Relaxed point defects in SmTmO3 (Pnma)

Each is one defect in a periodic cell, named by the atoms that it adds and removes. Nearby atoms may have rearranged, and its site needn't be the most stable one. Unless it was free, the lattice is the bulk crystal's, which may come from another functional.

One O vacancy (O47Sm16Tm16), loosely relaxed in HSE06:
79
Lattice="0 0 11.3441 -5.9409 -8.3068 5.6721 5.9409 -8.3068 5.6721" pbc="T T T"
Sm -0.314 -2.26 2.892
O 1.074 -3.788 3.835
O -1.801 -3.387 4.61
O -0.405 -6.237 4.895
Tm 5.896 -8.287 5.694
Tm -0.054 -4.168 5.707
Sm -2.638 -6.401 5.751
Sm 3.303 -6.072 5.754
O 0.412 -2.078 6.43
O -4.017 -7.947 6.665
O 1.803 -7.56 6.74
O 1.89 -4.567 6.701
O 4.744 -7.484 7.356
O -1.174 -4.992 7.382
O -1.077 -7.939 7.493
O -2.556 -10.492 7.721
O 3.378 -10.291 7.76
Sm 0.32 -6.409 8.427
Tm -2.895 -4.238 8.428
Tm 3.015 -8.23 8.45
Tm 2.921 -12.387 8.588
Sm -0.306 -10.206 8.589
Tm -3.015 -8.389 8.562
Sm -0.289 -1.886 8.558
O -3.391 -6.325 9.266
O 2.559 -6.136 9.292
O 1.071 -8.666 9.507
O 1.177 -11.619 9.65
O -4.773 -9.131 9.611
O 1.168 -3.327 9.623
O -1.913 -12.083 10.331
O -1.795 -9.084 10.255
O 4.023 -8.681 10.338
O -1.949 -3.789 10.353
O -0.421 -6.226 10.55
O -0.395 -14.535 10.553
Tm 0.056 -12.455 11.316
Sm -3.296 -10.545 11.258
Sm 2.638 -10.219 11.266
Tm -5.887 -8.317 11.291
Tm 0.047 -4.147 11.295
Tm -0.067 -8.284 11.381
Sm 3.295 -6.4 11.423
Sm -2.682 -6.048 11.408
O 0.394 -10.38 12.126
O 0.396 -2.079 12.104
O 1.798 -13.243 12.434
O 1.898 -7.926 12.361
O -4.145 -7.556 12.412
O 1.781 -4.928 12.421
O -1.195 -7.437 13.03
O -1.096 -12.851 13.167
O 4.867 -7.941 13.175
O -1.082 -4.496 13.186
O 3.398 -10.493 13.39
O -2.574 -10.296 13.389
Sm 0.303 -14.388 14.103
Tm -2.913 -8.232 14.105
Sm 0.3 -6.042 14.102
Tm 3.006 -4.237 14.12
Tm -3.01 -12.39 14.241
Sm -0.332 -10.534 14.245
Tm 2.926 -8.389 14.237
O 2.545 -6.341 14.963
O -3.37 -6.14 14.974
O -4.848 -8.674 15.169
O 1.19 -9.195 15.305
O -1.787 -11.693 15.935
O 4.163 -9.076 15.921
O -1.887 -8.719 15.978
O -0.396 -14.528 16.247
Sm -3.298 -10.223 16.932
Sm 2.672 -10.501 16.951
Tm 0.06 -8.33 16.969
Tm -0.079 -12.466 17.101
O 0.412 -10.389 17.802
O 1.829 -12.918 18.113
O -1.205 -13.31 18.72
Sm 0.333 -14.704 19.757

One O vacancy (O47Sm16Tm16, charge -1, atomic moments summing to 0.6 μB), relaxed in HSE06:
79
Lattice="0 0 11.3441 -5.9409 -8.3068 5.6721 5.9409 -8.3068 5.6721" pbc="T T T"
Sm -0.314 -1.886 2.903
O 1.196 -3.302 3.979
O -1.885 -3.779 4.645
O -0.387 -6.224 4.886
Tm 0.062 -4.132 5.638
Tm -0.047 -8.296 5.699
Sm 3.288 -6.406 5.748
Sm -2.621 -6.047 5.774
O 0.417 -2.079 6.461
O 1.882 -7.905 6.726
O -4.147 -7.509 6.757
O 1.772 -4.924 6.774
O -1.187 -7.462 7.367
O 4.859 -7.997 7.511
O -1.09 -4.505 7.511
O -2.557 -10.275 7.721
O 3.38 -10.505 7.802
Tm -2.932 -8.22 8.442
Sm 0.308 -6.04 8.417
Sm -0.291 -10.586 8.546
Tm -3.01 -12.37 8.58
Tm 2.932 -8.369 8.597
Sm -0.325 -2.276 8.595
O 2.56 -6.33 9.321
O -3.376 -6.114 9.28
O 1.069 -12.103 9.512
O -4.854 -8.671 9.526
O 1.093 -3.791 9.512
O 1.169 -9.148 9.62
O -1.764 -3.359 10.241
O -1.779 -11.666 10.263
O 4.154 -9.092 10.275
O -1.926 -8.661 10.337
O -0.388 -14.536 10.543
O -0.412 -6.22 10.554
Sm 2.631 -10.574 11.247
Sm -3.29 -10.208 11.271
Tm 0.057 -8.302 11.284
Tm -0.065 -12.48 11.413
Tm 5.877 -8.306 11.393
Sm -2.65 -6.392 11.421
Tm -0.061 -4.165 11.375
Sm 3.315 -6.031 11.455
O 0.397 -10.361 12.102
O 0.402 -2.074 12.115
O 1.961 -12.786 12.288
O -4.037 -7.926 12.372
O 1.779 -7.529 12.425
O 1.848 -4.568 12.424
O -1.321 -13.453 12.906
O -1.198 -4.982 13.035
O -1.097 -7.896 13.146
O 4.753 -7.469 13.055
O -2.527 -10.499 13.402
O 3.367 -10.283 13.378
Sm 0.293 -14.676 14.138
Tm -2.887 -12.561 14.121
Tm 3.009 -8.239 14.108
Sm 0.327 -6.379 14.08
Tm -2.928 -4.253 14.127
Sm -0.28 -10.186 14.23
Tm -3.008 -8.376 14.25
Tm 2.833 -12.341 14.274
O 2.567 -6.115 14.944
O -3.378 -6.338 14.979
O 1.078 -8.65 15.172
O -4.747 -9.156 15.315
O -1.785 -9.098 15.927
O 4.059 -8.668 15.975
O -1.978 -12.14 16.085
O -0.414 -14.564 16.267
Tm 0.103 -12.44 16.898
Sm -3.304 -10.544 16.926
Sm 2.707 -10.169 17.002
Tm -5.87 -8.295 16.977
O 0.415 -10.385 17.755
O 1.772 -13.25 18.11
O -1.077 -12.815 18.827
Sm 0.3 -14.351 19.761

One O vacancy (O47Sm16Tm16, charge -2), relaxed in HSE06:
79
Lattice="0 0 11.3441 -5.9409 -8.3068 5.6721 5.9409 -8.3068 5.6721" pbc="T T T"
Sm -0.326 -1.89 2.9
O 1.204 -3.296 3.986
O -1.86 -3.779 4.619
O -0.374 -6.215 4.888
Tm 0.069 -4.124 5.641
Tm -0.056 -8.295 5.71
Sm 3.251 -6.417 5.719
Sm -2.609 -6.037 5.78
O 0.421 -2.075 6.464
O 1.849 -7.868 6.759
O -4.145 -7.507 6.751
O 1.784 -4.897 6.78
O -1.198 -7.437 7.37
O 4.865 -8.056 7.518
O -1.074 -4.49 7.508
O -2.56 -10.264 7.728
O 3.363 -10.518 7.824
Tm -2.937 -8.209 8.446
Sm 0.339 -6.016 8.406
Sm -0.284 -10.609 8.545
Tm -3.008 -12.357 8.582
Tm 2.934 -8.37 8.596
Sm -0.335 -2.31 8.596
O 2.584 -6.333 9.338
O -3.402 -6.105 9.289
O 1.073 -12.109 9.528
O -4.848 -8.686 9.538
O 1.108 -3.804 9.514
O 1.168 -9.151 9.617
O -1.762 -3.356 10.233
O -1.777 -11.667 10.279
O 4.162 -9.101 10.273
O -1.934 -8.652 10.343
O -0.381 -14.545 10.527
O -0.413 -6.218 10.541
Sm 2.625 -10.595 11.223
Sm -3.291 -10.211 11.279
Tm 0.057 -8.296 11.278
Tm 5.877 -8.311 11.394
Sm -2.652 -6.39 11.42
Tm -0.067 -4.169 11.366
Tm -0.076 -12.49 11.466
Sm 3.326 -6.008 11.479
O 0.409 -10.347 12.087
O 0.397 -2.081 12.11
O 1.993 -12.76 12.241
O -4.034 -7.929 12.376
O 1.768 -7.524 12.429
O 1.811 -4.579 12.46
O -1.382 -13.581 12.834
O 4.751 -7.461 13.05
O -1.207 -4.983 13.023
O -1.099 -7.877 13.138
O -2.511 -10.506 13.4
O 3.362 -10.279 13.353
Sm 0.269 -14.683 14.145
Tm -2.799 -12.572 14.129
Tm 3.013 -8.246 14.096
Sm 0.337 -6.368 14.074
Tm -2.933 -4.26 14.12
Sm -0.227 -10.176 14.225
Tm 2.764 -12.315 14.29
Tm -2.997 -8.386 14.25
O 2.577 -6.104 14.91
O -3.367 -6.347 14.978
O 1.111 -8.609 15.212
O -4.743 -9.167 15.315
O -1.779 -9.108 15.927
O 4.065 -8.666 15.955
O -2.036 -12.174 16.17
O -0.416 -14.576 16.271
Tm 0.11 -12.421 16.839
Sm -3.32 -10.54 16.928
Sm 2.695 -10.152 16.995
Tm -5.876 -8.292 16.971
O 0.41 -10.367 17.768
O 1.765 -13.25 18.104
O -1.078 -12.803 18.842
Sm 0.297 -14.338 19.755

One O vacancy (O47Sm16Tm16, charge -3, atomic moments summing to 0.6 μB), loosely relaxed in HSE06:
79
Lattice="0 0 11.3441 -5.9409 -8.3068 5.6721 5.9409 -8.3068 5.6721" pbc="T T T"
Sm -0.286 -1.861 2.897
O 1.22 -3.286 3.986
O -1.874 -3.792 4.636
O -0.349 -6.188 4.817
Tm 0.073 -4.142 5.625
Tm -0.07 -8.249 5.701
Sm 3.259 -6.436 5.723
Sm -2.649 -6.015 5.746
O 0.431 -2.066 6.446
O 1.827 -7.867 6.784
O -4.142 -7.53 6.772
O 1.799 -4.896 6.771
O -1.317 -7.23 7.184
O 4.876 -8.054 7.521
O -1.043 -4.417 7.528
O -2.545 -10.265 7.719
O 3.39 -10.52 7.788
Sm 0.328 -6.026 8.401
Sm -0.203 -10.653 8.468
Tm -2.803 -8.193 8.469
Tm -2.987 -12.359 8.572
Tm 2.942 -8.393 8.61
Sm -0.312 -2.321 8.574
O 2.568 -6.357 9.341
O -3.372 -6.09 9.306
O 1.099 -12.183 9.534
O -4.828 -8.658 9.531
O 1.121 -3.808 9.525
O 1.358 -9.339 9.737
O -1.745 -3.325 10.236
O -1.765 -11.646 10.262
O 4.204 -9.126 10.257
O -0.358 -14.563 10.502
O -2.118 -8.541 10.549
O -0.419 -6.209 10.543
Sm 2.639 -10.591 11.248
Tm 0.029 -8.336 11.174
Sm -3.305 -10.256 11.282
Tm -0.075 -12.501 11.424
Tm 5.883 -8.294 11.38
Tm -0.066 -4.165 11.359
Sm -2.655 -6.399 11.456
Sm 3.311 -6.029 11.488
O 0.374 -10.373 12.08
O 0.424 -2.085 12.109
O 1.952 -12.776 12.306
O 1.755 -7.582 12.406
O -4.166 -7.798 12.505
O 1.749 -4.668 12.523
O -1.365 -13.587 12.815
O 4.719 -7.454 13.019
O -1.221 -4.994 13.003
O -1.092 -7.892 13.127
O -2.536 -10.514 13.412
O 3.374 -10.264 13.39
Sm 0.356 -6.365 14.005
Sm 0.322 -14.698 14.122
Tm -2.77 -12.587 14.143
Tm 3.017 -8.236 14.102
Tm -2.92 -4.248 14.114
Sm -0.21 -10.144 14.199
Tm -2.988 -8.389 14.24
Tm 2.803 -12.319 14.306
O -3.342 -6.355 14.941
O 2.599 -6.105 14.918
O 1.131 -8.613 15.234
O -4.73 -9.167 15.326
O -1.77 -9.108 15.92
O 4.053 -8.637 15.979
O -0.428 -14.577 16.246
O -2.093 -12.206 16.219
Tm 0.085 -12.431 16.8
Sm -3.31 -10.508 16.924
Sm 2.678 -10.146 16.977
Tm -5.866 -8.292 16.972
O 0.404 -10.361 17.695
O 1.754 -13.192 18.096
O -1.086 -12.828 18.819
Sm 0.343 -14.371 19.704

One O vacancy (O47Sm16Tm16, charge -4, atomic moments summing to 1.3 μB), relaxed in HSE06:
79
Lattice="0 0 11.3441 -5.9409 -8.3068 5.6721 5.9409 -8.3068 5.6721" pbc="T T T"
Sm -0.349 -2.064 2.887
O 1.313 -3.274 4.086
O -1.921 -3.845 4.71
O -0.372 -6.246 4.933
Tm 0.061 -4.152 5.641
Tm -0.06 -8.325 5.712
Sm 3.284 -6.447 5.737
Sm -2.623 -6.007 5.84
O 0.395 -2.105 6.411
O -4.141 -7.563 6.687
O 1.839 -7.88 6.763
O 1.753 -4.941 6.805
O -1.171 -7.493 7.383
O 4.798 -7.997 7.456
O -1.055 -4.524 7.516
O -2.533 -10.31 7.66
O 3.308 -10.532 7.868
Tm -2.957 -8.281 8.388
Sm 0.303 -6.05 8.437
Tm -2.993 -12.344 8.558
Sm -0.255 -10.599 8.556
Tm 2.941 -8.38 8.594
Sm -0.293 -2.303 8.567
O -3.339 -6.168 9.002
O 2.572 -6.332 9.343
O -4.835 -8.742 9.513
O 1.101 -12.076 9.555
O 1.142 -9.104 9.642
O 1.133 -3.773 9.566
O -1.651 -3.175 10.127
O -1.743 -11.65 10.239
O 4.155 -9.157 10.241
O -1.917 -8.693 10.28
O -0.371 -14.521 10.604
O -0.479 -6.176 10.582
Sm 2.591 -10.627 11.184
Sm -2.854 -6.412 11.228
Sm -3.316 -10.204 11.255
Tm 5.855 -8.35 11.345
Tm 0 -8.255 11.322
Tm -0.185 -4.154 11.436
Tm -0.088 -12.457 11.462
Sm 3.363 -5.977 11.474
O 0.366 -10.31 12.13
O 0.386 -2.048 12.106
O 1.934 -12.762 12.283
O -4.06 -8.033 12.353
O 1.753 -7.46 12.427
O 1.914 -4.482 12.351
O -1.392 -13.507 12.852
O 4.724 -7.478 13.006
O -1.147 -7.695 13.14
O 3.376 -10.27 13.293
O -2.529 -10.517 13.394
O -0.66 -4.388 13.597
Tm -2.844 -4.353 14.046
Sm 0.304 -14.657 14.083
Tm -2.858 -12.578 14.122
Tm 2.983 -8.279 14.065
Sm 0.365 -6.333 14.138
Tm -2.978 -8.352 14.232
Tm 2.741 -12.28 14.349
Sm -0.259 -10.24 14.29
O 2.584 -6.096 14.92
O -3.346 -6.355 15.028
O 1.08 -8.614 15.189
O -4.756 -9.137 15.28
O -1.774 -9.14 15.908
O 4.031 -8.582 15.943
O -1.93 -12.153 16.072
O -0.375 -14.618 16.216
Tm 0.219 -12.466 16.848
Sm -3.349 -10.617 16.875
Sm 2.721 -10.152 17.003
Tm -5.884 -8.311 16.968
O 0.443 -10.392 17.772
O 1.613 -13.427 18.279
O -1.106 -12.848 18.835
Sm 0.252 -14.368 19.782
